Relaxed structures from a DFT study of O on N's site at the threading screw (c-type) dislocation in GaN (P63mc)

They can include metastable forms and reference structures, such as a clean host or a free molecule. Learned potentials proposed many of the starting structures, and made any amorphous part.

The defect in the dipole's cell (Ga336N335O, charge +1, net moment 2 μB), relaxed in r2SCAN:
672
Lattice="17.5781 -19.2567 2.5678 20.6375 19.2567 -2.5087 0 0 10.3674" pbc="T T T"
N 15.392 13.301 -1.385
N 16.968 10.539 -1.336
N 23.315 10.563 -1.305
N 24.902 13.325 -1.29
N 20.141 10.553 -1.243
N 18.557 13.311 -1.186
N 21.73 13.322 -1.159
N 23.307 16.089 -0.986
Ga 13.75 8.713 -0.912
Ga 26.521 8.72 -0.891
N 20.139 16.08 -0.944
Ga 15.35 11.457 -0.795
Ga 15.344 5.962 -0.656
Ga 24.912 5.987 -0.683
Ga 16.941 8.709 -0.681
Ga 23.327 8.727 -0.67
Ga 24.927 11.469 -0.733
Ga 20.134 8.719 -0.598
Ga 18.54 11.46 -0.616
Ga 21.733 11.468 -0.597
Ga 16.948 14.205 -0.566
Ga 18.537 5.969 -0.511
Ga 21.726 5.98 -0.516
Ga 20.136 14.21 -0.456
Ga 23.327 14.216 -0.506
Ga 23.309 3.242 -0.353
Ga 16.948 3.221 -0.329
Ga 20.132 3.229 -0.284
N 4.262 3.238 -0.241
Ga 18.545 16.954 -0.236
Ga 21.719 16.962 -0.219
Ga 12.21 0.479 0.003
Ga 15.38 0.473 -0.017
Ga 18.552 0.473 -0.003
Ga 21.712 0.483 0.003
N 32.799 3.191 0.011
N 7.502 3.231 0.075
Ga 2.64 2.289 0.239
N 9.309 0.322 0.281
Ga 23.37 -2.265 0.372
Ga 5.832 2.285 0.368
Ga 34.462 2.259 0.387
N 28.286 -3.127 0.514
Ga 13.827 -2.286 0.469
N 31.222 5.949 0.474
N 9.05 5.959 0.513
Ga 26.559 -2.236 0.61
Ga 31.231 2.209 0.666
N 29.552 3.181 0.664
N 10.617 8.715 0.702
N 29.657 8.725 0.732
Ga 24.973 -5.014 0.783
N 8.959 -3.156 0.775
N 10.729 3.224 0.824
Ga 32.865 5.001 0.847
N 7.434 -5.932 0.919
Ga 12.246 -5.041 0.896
Ga 10.652 -2.275 0.906
Ga 9.049 2.403 0.885
Ga 7.394 5.043 0.884
N 28.06 5.963 0.927
N 12.217 5.956 0.979
N 13.789 8.709 1.043
Ga 10.65 -7.785 1.135
Ga 26.568 -7.766 1.085
N 26.485 8.731 1.065
Ga 28.158 -4.976 1.197
N 31.438 -3.177 1.162
Ga 8.983 7.794 1.157
N 15.389 11.45 1.159
N 24.902 11.497 1.223
N 5.823 -3.169 1.321
N 26.43 3.238 1.329
Ga 29.701 5.003 1.312
N 15.367 5.932 1.3
N 24.879 5.979 1.27
N 16.96 8.696 1.272
N 23.305 8.731 1.284
N 18.553 11.469 1.337
Ga 9.067 -5.001 1.358
N 13.792 3.151 1.438
Ga 10.58 5.046 1.399
N 18.542 5.941 1.444
N 21.716 5.956 1.437
N 20.133 8.713 1.355
N 21.725 11.484 1.357
N 16.978 14.228 1.387
N 23.314 14.252 1.449
Ga 7.479 -7.782 1.495
Ga 29.739 -7.774 1.453
N 34.556 -3.179 1.525
Ga 12.161 7.803 1.542
Ga 28.114 7.797 1.542
N 20.142 14.238 1.497
Ga 29.834 -2.223 1.589
N 27.698 0.513 1.587
N 16.958 3.174 1.627
N 23.298 3.196 1.602
Ga 31.345 -5.039 1.695
N 7.182 -0.381 1.692
N 20.132 3.187 1.672
Ga 13.753 10.551 1.651
Ga 26.523 10.561 1.714
N 18.554 16.994 1.718
N 21.722 17.002 1.735
Ga 5.879 -5.042 1.787
N 4.184 -0.395 1.815
Ga 28.042 2.334 1.846
Ga 26.503 5.088 1.813
Ga 15.344 7.796 1.842
Ga 24.92 7.822 1.845
Ga 15.367 13.266 1.847
Ga 7.404 -2.277 1.896
N 1.056 -0.412 1.857
N 33.034 -0.386 1.861
N 36.135 -0.417 1.921
N 15.392 0.405 1.941
N 24.864 0.42 1.931
Ga 13.751 5.045 1.872
Ga 16.949 10.535 1.895
Ga 23.331 10.563 1.926
Ga 24.93 13.314 1.938
N 12.237 0.325 1.966
N 18.558 0.423 1.953
N 21.721 0.431 1.959
Ga 18.54 7.798 1.996
Ga 21.732 7.81 1.998
Ga 20.138 10.551 1.988
Ga 18.545 13.29 2.044
O 30.09 -0.372 2.071
Ga 12.22 2.258 2.055
Ga 16.945 5.051 2.096
Ga 23.323 5.068 2.076
Ga 21.735 13.302 2.071
Ga 4.254 -2.286 2.197
Ga 32.958 -2.292 2.162
N 2.636 2.351 2.195
Ga 20.136 5.058 2.158
Ga 23.324 16.053 2.243
N 15.405 -16.031 2.308
N 18.622 -16.022 2.255
N 16.998 -2.334 2.269
N 20.185 -2.327 2.253
N 23.379 -2.327 2.331
Ga 8.785 0.363 2.31
Ga 15.375 2.299 2.315
Ga 24.904 2.323 2.259
N 34.475 2.345 2.348
N 5.82 2.373 2.318
Ga 20.133 16.041 2.286
N 13.821 -2.349 2.422
Ga 18.551 2.305 2.391
Ga 21.728 2.314 2.386
N 17.005 -13.291 2.503
N 20.218 -13.285 2.514
N 18.6 -5.073 2.478
N 21.797 -5.067 2.529
N 18.607 -10.551 2.605
N 17.003 -7.815 2.625
N 20.206 -7.809 2.614
N 15.406 -5.079 2.575
N 26.596 -2.343 2.585
Ga 2.619 0.462 2.598
Ga 5.716 0.471 2.604
N 31.276 2.389 2.636
N 13.787 -13.302 2.653
N 23.43 -13.288 2.699
N 15.399 -10.557 2.681
N 21.815 -10.546 2.685
N 24.993 -5.057 2.738
Ga 13.846 -0.453 2.747
Ga 16.989 -0.452 2.693
Ga 20.149 -0.446 2.695
Ga 23.302 -0.435 2.718
Ga 26.442 -0.434 2.743
Ga 34.58 0.445 2.696
Ga 31.609 0.533 2.749
Ga 37.697 0.456 2.672
Ga 17.024 -16.973 2.805
N 13.804 -7.816 2.789
N 23.407 -7.802 2.755
N 7.436 5.045 2.838
N 32.855 5.079 2.802
N 12.195 -10.547 2.906
N 25.015 -10.545 2.921
N 12.219 -5.078 2.85
N 10.664 -2.362 2.876
N 8.981 2.23 2.853
N 26.597 -7.793 3.04
Ga 18.6 -3.204 2.97
Ga 21.779 -3.194 3.007
Ga 4.21 3.215 2.986
Ga 15.419 -14.23 3.125
Ga 18.61 -14.22 3.062
N 10.607 -7.773 3.093
Ga 15.433 -3.211 3.056
Ga 10.806 -0.499 3.084
N 9.032 7.772 3.115
Ga 21.796 -14.217 3.153
Ga 17.014 -11.473 3.235
Ga 20.201 -11.464 3.241
Ga 17.018 -5.964 3.196
Ga 20.197 -5.954 3.177
N 28.185 -5.057 3.151
Ga 24.966 -3.174 3.179
Ga 32.898 3.205 3.224
Ga 15.424 -8.725 3.336
Ga 18.608 -8.714 3.253
Ga 21.792 -8.706 3.323
Ga 23.377 -5.943 3.31
N 9.012 -4.982 3.321
Ga 12.291 -3.231 3.344
Ga 7.379 3.171 3.295
N 29.641 5.018 3.27
Ga 13.824 -11.481 3.384
Ga 23.384 -11.461 3.406
N 29.781 -7.785 3.41
Ga 13.844 -5.975 3.374
N 10.628 4.98 3.363
Ga 24.97 -8.703 3.541
N 7.436 -7.755 3.453
N 29.873 -2.502 3.504
N 12.202 7.765 3.5
N 28.07 7.787 3.499
Ga 12.235 -8.716 3.564
Ga 26.545 -5.946 3.609
N 31.412 -5.078 3.643
N 13.787 10.541 3.607
Ga 10.647 -11.483 3.677
Ga 10.651 -5.942 3.721
N 5.849 -4.979 3.745
Ga 28.146 -3.228 3.711
Ga 8.98 5.938 3.739
Ga 31.292 5.935 3.698
N 26.489 10.56 3.669
N 27.967 2.28 3.793
N 13.794 4.997 3.83
N 26.456 5.054 3.768
N 15.373 7.774 3.797
N 24.891 7.807 3.799
N 16.964 10.543 3.848
N 15.378 13.311 3.799
Ga 9.063 -8.705 3.898
Ga 28.146 -8.699 3.875
N 7.43 -2.16 3.857
Ga 29.652 3.191 3.871
N 18.549 7.786 3.949
Ga 10.571 8.714 3.93
N 20.138 10.556 3.941
N 23.312 10.565 3.879
N 24.899 13.326 3.894
Ga 29.739 -5.952 4.041
Ga 9.066 -3.167 3.988
Ga 29.773 -0.663 4.029
N 12.249 2.193 4.004
Ga 10.607 3.176 4.05
N 23.298 5.044 4.029
N 21.721 7.799 3.951
Ga 29.703 8.708 3.959
N 18.549 13.317 3.998
N 21.725 13.325 4.025
Ga 7.478 -5.937 4.146
N 32.981 -2.267 4.11
N 16.961 5.018 4.051
N 20.132 5.031 4.111
N 4.26 -2.232 4.153
N 24.865 2.287 4.214
Ga 12.161 5.953 4.208
Ga 28.111 5.959 4.155
N 20.123 16.085 4.241
N 23.299 16.091 4.199
N 15.378 2.252 4.269
N 18.548 2.268 4.345
N 21.715 2.277 4.34
Ga 13.75 8.714 4.272
Ga 26.522 8.72 4.293
Ga 31.373 -3.292 4.403
Ga 15.345 11.463 4.388
Ga 5.893 -3.182 4.549
N 5.847 0.539 4.534
Ga 15.346 5.964 4.528
Ga 24.915 5.99 4.503
Ga 16.941 8.712 4.502
Ga 23.326 8.728 4.515
Ga 24.926 11.47 4.451
N 16.959 -0.489 4.647
N 20.138 -0.483 4.648
N 2.656 0.503 4.55
N 37.692 0.493 4.626
Ga 26.497 3.26 4.553
Ga 20.133 8.721 4.585
Ga 18.537 11.464 4.568
Ga 21.731 11.47 4.588
Ga 16.937 14.213 4.616
Ga 34.526 -3.229 4.75
N 13.754 -0.5 4.701
N 23.293 -0.479 4.67
N 26.392 -0.467 4.695
N 31.344 0.405 4.68
N 34.521 0.48 4.651
Ga 13.756 3.217 4.666
Ga 18.538 5.97 4.673
Ga 21.727 5.981 4.667
Ga 20.13 14.213 4.728
Ga 23.324 14.217 4.678
N 17.027 -16.915 4.762
Ga 28.022 0.509 4.848
Ga 23.316 3.246 4.828
N 18.585 -3.228 4.925
Ga 7.48 -0.405 4.935
N 4.257 3.244 4.943
Ga 16.951 3.221 4.855
Ga 20.136 3.229 4.9
Ga 18.524 16.957 4.949
N 18.614 -14.172 5.016
N 15.378 -3.231 5.012
N 21.79 -3.223 4.964
N 10.426 -0.35 5.04
Ga 21.709 16.963 4.965
N 15.414 -14.177 5.08
N 21.812 -14.168 5.107
N 16.996 -5.968 5.15
N 20.204 -5.965 5.132
N 25.003 -3.216 5.141
Ga 1.068 -0.463 5.09
Ga 4.255 -0.453 5.055
Ga 32.926 -0.512 5.115
N 17.008 -11.441 5.189
N 20.212 -11.437 5.194
N 18.607 -8.704 5.206
Ga 36.109 -0.477 5.157
Ga 12.193 0.487 5.21
Ga 15.376 0.474 5.172
Ga 18.554 0.474 5.182
Ga 21.72 0.485 5.189
Ga 24.86 0.522 5.156
N 32.822 3.207 5.186
N 13.805 -11.446 5.339
N 15.401 -8.707 5.29
N 21.814 -8.704 5.277
N 13.788 -5.965 5.33
N 23.412 -5.961 5.266
N 12.152 -3.203 5.306
N 7.495 3.234 5.259
N 23.417 -11.451 5.361
N 9.241 0.422 5.405
Ga 2.638 2.291 5.423
Ga 15.437 -16.053 5.534
Ga 18.615 -16.046 5.483
N 12.196 -8.708 5.521
N 25.016 -8.711 5.498
Ga 16.997 -2.284 5.498
Ga 20.182 -2.278 5.481
N 10.607 -11.472 5.634
N 26.616 -5.946 5.57
Ga 23.368 -2.262 5.558
Ga 5.824 2.292 5.556
Ga 34.472 2.262 5.57
Ga 17.018 -13.3 5.732
Ga 20.2 -13.292 5.743
N 10.586 -5.941 5.679
Ga 18.603 -5.036 5.708
N 28.244 -3.159 5.675
Ga 13.816 -2.284 5.653
N 9.053 5.957 5.697
N 31.231 5.953 5.658
Ga 18.608 -10.544 5.835
N 28.196 -8.717 5.832
Ga 20.201 -7.787 5.844
Ga 15.42 -5.042 5.805
Ga 21.789 -5.027 5.759
Ga 26.55 -2.24 5.786
Ga 31.27 2.225 5.834
N 29.596 3.189 5.825
Ga 13.837 -13.304 5.879
Ga 23.383 -13.301 5.924
Ga 15.423 -10.55 5.91
Ga 21.795 -10.541 5.915
N 9.019 -8.707 5.854
Ga 17.014 -7.794 5.855
N 10.618 8.716 5.886
N 29.657 8.721 5.916
Ga 13.829 -7.799 6.018
Ga 23.386 -7.781 5.985
N 29.785 -5.94 5.999
Ga 24.971 -5.011 5.968
N 8.943 -3.151 5.963
N 10.734 3.222 6.022
Ga 32.874 5.007 6.034
Ga 12.237 -10.555 6.133
Ga 24.978 -10.543 6.15
N 7.43 -5.931 6.102
Ga 12.239 -5.034 6.08
Ga 10.63 -2.27 6.12
Ga 9.042 2.401 6.077
Ga 7.393 5.045 6.068
N 28.07 5.952 6.111
N 12.219 5.956 6.163
N 13.79 8.708 6.227
N 26.488 8.723 6.248
Ga 10.649 -7.783 6.319
Ga 26.565 -7.77 6.269
N 31.371 -3.153 6.341
Ga 8.985 7.794 6.341
N 15.391 11.45 6.341
Ga 28.144 -4.982 6.38
N 24.902 11.491 6.406
Ga 9.061 -5.001 6.544
N 5.818 -3.169 6.507
N 26.487 3.171 6.511
Ga 29.715 4.998 6.495
N 15.367 5.929 6.484
N 24.898 5.954 6.457
N 16.962 8.694 6.456
N 20.136 8.71 6.538
N 23.312 8.721 6.468
N 18.555 11.468 6.521
N 21.727 11.481 6.54
Ga 29.736 -7.775 6.636
N 13.793 3.144 6.627
Ga 10.582 5.046 6.59
N 18.545 5.938 6.628
N 21.723 5.95 6.622
N 16.983 14.229 6.57
N 23.315 14.25 6.632
Ga 7.478 -7.782 6.679
N 34.524 -3.167 6.707
Ga 29.726 -2.197 6.734
Ga 12.162 7.803 6.727
Ga 28.115 7.789 6.724
N 20.145 14.238 6.68
N 28.232 0.353 6.849
N 16.962 3.171 6.812
N 23.321 3.184 6.786
Ga 13.755 10.549 6.836
Ga 31.324 -5.025 6.873
N 7.168 -0.38 6.869
N 20.141 3.183 6.856
Ga 26.523 10.555 6.897
N 18.562 16.996 6.901
N 21.726 17.002 6.918
Ga 5.876 -5.041 6.97
N 1.037 -0.41 7.044
N 4.175 -0.393 7.004
Ga 28.119 2.284 7.005
Ga 26.525 5.05 6.991
Ga 15.345 7.794 7.026
Ga 24.928 7.807 7.027
Ga 15.373 13.265 7.029
Ga 7.395 -2.265 7.084
N 32.896 -0.379 7.076
N 36.085 -0.412 7.111
N 15.396 0.399 7.126
N 18.57 0.421 7.137
N 21.753 0.427 7.144
N 24.946 0.416 7.112
Ga 13.751 5.04 7.057
Ga 16.951 10.534 7.078
Ga 23.333 10.556 7.109
Ga 24.93 13.309 7.121
N 29.514 -0.284 7.237
N 12.229 0.296 7.157
Ga 12.226 2.233 7.247
Ga 18.542 7.796 7.18
Ga 21.735 7.805 7.182
Ga 20.14 10.548 7.172
Ga 18.548 13.289 7.227
Ga 32.908 -2.296 7.349
Ga 16.946 5.049 7.28
Ga 20.14 5.055 7.341
Ga 23.331 5.059 7.26
Ga 21.737 13.3 7.254
N 18.622 -16.02 7.439
Ga 4.25 -2.285 7.38
N 20.196 -2.326 7.437
N 2.629 2.351 7.379
Ga 23.327 16.051 7.426
N 15.411 -16.029 7.491
N 17.004 -2.336 7.453
N 23.402 -2.324 7.517
Ga 8.803 0.349 7.502
Ga 15.378 2.294 7.5
Ga 24.929 2.314 7.453
N 34.452 2.344 7.528
N 5.811 2.374 7.506
Ga 20.138 16.041 7.469
N 13.826 -2.361 7.604
Ga 18.556 2.303 7.575
Ga 21.741 2.31 7.57
N 17.007 -13.29 7.687
N 20.218 -13.282 7.697
N 18.605 -5.072 7.661
N 21.804 -5.063 7.713
N 13.793 -13.298 7.837
N 18.609 -10.549 7.788
N 17.006 -7.816 7.808
N 20.209 -7.807 7.797
N 15.411 -5.082 7.758
N 26.641 -2.356 7.759
Ga 2.608 0.463 7.781
Ga 5.72 0.47 7.787
N 31.238 2.404 7.827
N 23.43 -13.285 7.881
N 15.402 -10.557 7.864
N 21.817 -10.544 7.869
N 23.411 -7.798 7.939
N 25.004 -5.048 7.923
Ga 13.839 -0.463 7.926
Ga 16.995 -0.453 7.875
Ga 20.167 -0.445 7.877
Ga 23.35 -0.433 7.9
Ga 26.546 -0.437 7.877
Ga 34.501 0.445 7.877
Ga 31.374 0.53 7.883
Ga 37.669 0.454 7.855
Ga 17.026 -16.973 7.99
N 13.808 -7.822 7.971
N 12.228 -5.096 8.032
N 8.964 2.265 8.041
N 7.425 5.061 8.022
N 32.847 5.067 7.991
N 12.198 -10.548 8.089
N 25.017 -10.542 8.105
N 10.681 -2.425 8.075
Ga 18.611 -14.219 8.246
N 26.602 -7.785 8.226
Ga 15.439 -3.214 8.239
Ga 18.608 -3.203 8.153
Ga 21.794 -3.189 8.191
Ga 4.204 3.216 8.169
Ga 15.422 -14.229 8.31
Ga 21.795 -14.213 8.338
N 10.609 -7.78 8.276
N 28.204 -5.043 8.344
Ga 10.715 -0.542 8.277
N 9.032 7.776 8.298
Ga 17.016 -11.473 8.419
Ga 20.202 -11.462 8.425
Ga 18.611 -8.713 8.437
Ga 17.023 -5.965 8.38
Ga 20.203 -5.952 8.361
Ga 24.996 -3.161 8.369
Ga 32.874 3.187 8.417
Ga 15.428 -8.727 8.52
Ga 21.795 -8.703 8.506
Ga 23.386 -5.938 8.493
N 9.011 -5.002 8.503
Ga 12.306 -3.252 8.535
Ga 7.375 3.186 8.468
N 10.626 4.982 8.549
N 29.628 5.012 8.46
Ga 13.827 -11.479 8.568
Ga 23.385 -11.458 8.59
N 7.435 -7.762 8.636
N 29.785 -7.785 8.593
Ga 13.851 -5.984 8.557
Ga 12.238 -8.718 8.748
Ga 24.974 -8.699 8.725
N 29.937 -2.451 8.69
N 12.202 7.764 8.684
N 28.067 7.787 8.681
Ga 26.557 -5.935 8.794
N 31.419 -5.073 8.824
N 13.789 10.54 8.792
Ga 10.649 -11.483 8.861
Ga 10.656 -5.949 8.903
N 5.849 -4.987 8.928
Ga 28.201 -3.215 8.907
N 26.453 5.042 8.945
Ga 8.977 5.941 8.921
Ga 31.284 5.928 8.883
N 26.49 10.559 8.853
N 7.435 -2.184 9.042
N 27.935 2.239 8.966
N 13.791 4.995 9.013
N 15.373 7.773 8.981
N 24.893 7.804 8.981
Ga 9.063 -8.709 9.081
Ga 28.149 -8.698 9.059
Ga 29.61 3.19 9.076
N 18.55 7.784 9.133
N 21.722 7.797 9.134
Ga 10.572 8.716 9.113
Ga 29.701 8.707 9.142
Ga 29.751 -5.954 9.227
Ga 9.078 -3.187 9.161
N 12.235 2.185 9.192
Ga 10.565 3.158 9.193
N 16.959 5.018 9.234
N 23.296 5.039 9.213
Ga 7.477 -5.945 9.33
N 33.003 -2.266 9.294
N 4.264 -2.236 9.336
Ga 29.706 -0.668 9.324
N 20.131 5.03 9.294
Ga 28.102 5.962 9.339
N 24.855 2.275 9.404
Ga 12.156 5.95 9.39
N 15.374 2.252 9.453
N 18.545 2.267 9.529
N 21.71 2.276 9.522
Ga 31.402 -3.293 9.592
Ga 5.894 -3.192 9.729
N 2.664 0.502 9.733
N 5.877 0.524 9.724
Ga 26.482 3.256 9.744
N 16.961 -0.491 9.83
N 20.134 -0.485 9.829
N 23.277 -0.485 9.848
N 26.327 -0.532 9.805
N 31.302 0.39 9.847
N 34.516 0.487 9.822
N 37.693 0.494 9.807
Ga 13.747 3.215 9.845
N 17.016 -16.916 9.946
Ga 34.538 -3.229 9.936
N 13.769 -0.507 9.884
N 18.587 -3.229 10.108
N 21.792 -3.225 10.147
Ga 7.515 -0.44 10.098
Ga 27.913 0.498 10.09
N 18.61 -14.174 10.2
N 15.385 -3.235 10.195
Ga 4.266 -0.457 10.233
N 15.409 -14.182 10.265
N 21.808 -14.166 10.291
N 16.999 -5.971 10.334
N 20.205 -5.965 10.315
N 25.011 -3.22 10.33
Ga 1.071 -0.462 10.271
Ga 32.916 -0.502 10.268
Ga 36.105 -0.473 10.332
N 10.499 -0.431 10.265
Ga 24.848 0.501 10.338
N 17.007 -11.445 10.373
N 20.211 -11.437 10.378
N 18.607 -8.705 10.39
N 23.414 -5.962 10.449
N 13.803 -11.451 10.523
N 23.414 -11.445 10.545
N 15.402 -8.711 10.474
N 21.813 -8.703 10.46
N 13.794 -5.973 10.514
N 12.175 -3.222 10.497
Ga 15.422 -16.061 10.718
Ga 18.607 -16.048 10.667
N 12.197 -8.712 10.705
N 25.018 -8.706 10.682
Ga 17 -2.285 10.681
Ga 20.183 -2.279 10.664
N 10.605 -11.477 10.819
N 26.627 -5.937 10.754
Ga 17.013 -13.304 10.916
Ga 20.196 -13.293 10.926
N 10.591 -5.945 10.863
Ga 18.604 -5.037 10.891
Ga 21.79 -5.029 10.941
Ga 18.606 -10.545 11.019
N 9.02 -8.709 11.037
N 28.198 -8.714 11.016
Ga 17.014 -7.796 11.039
Ga 20.2 -7.787 11.027
Ga 15.422 -5.044 10.988
Ga 13.83 -13.311 11.063
Ga 23.377 -13.294 11.108
Ga 15.421 -10.554 11.094
Ga 21.792 -10.539 11.098
Ga 13.83 -7.803 11.202
Ga 23.386 -7.781 11.168
N 29.798 -5.937 11.184
Ga 12.235 -10.559 11.316
Ga 24.978 -10.54 11.332
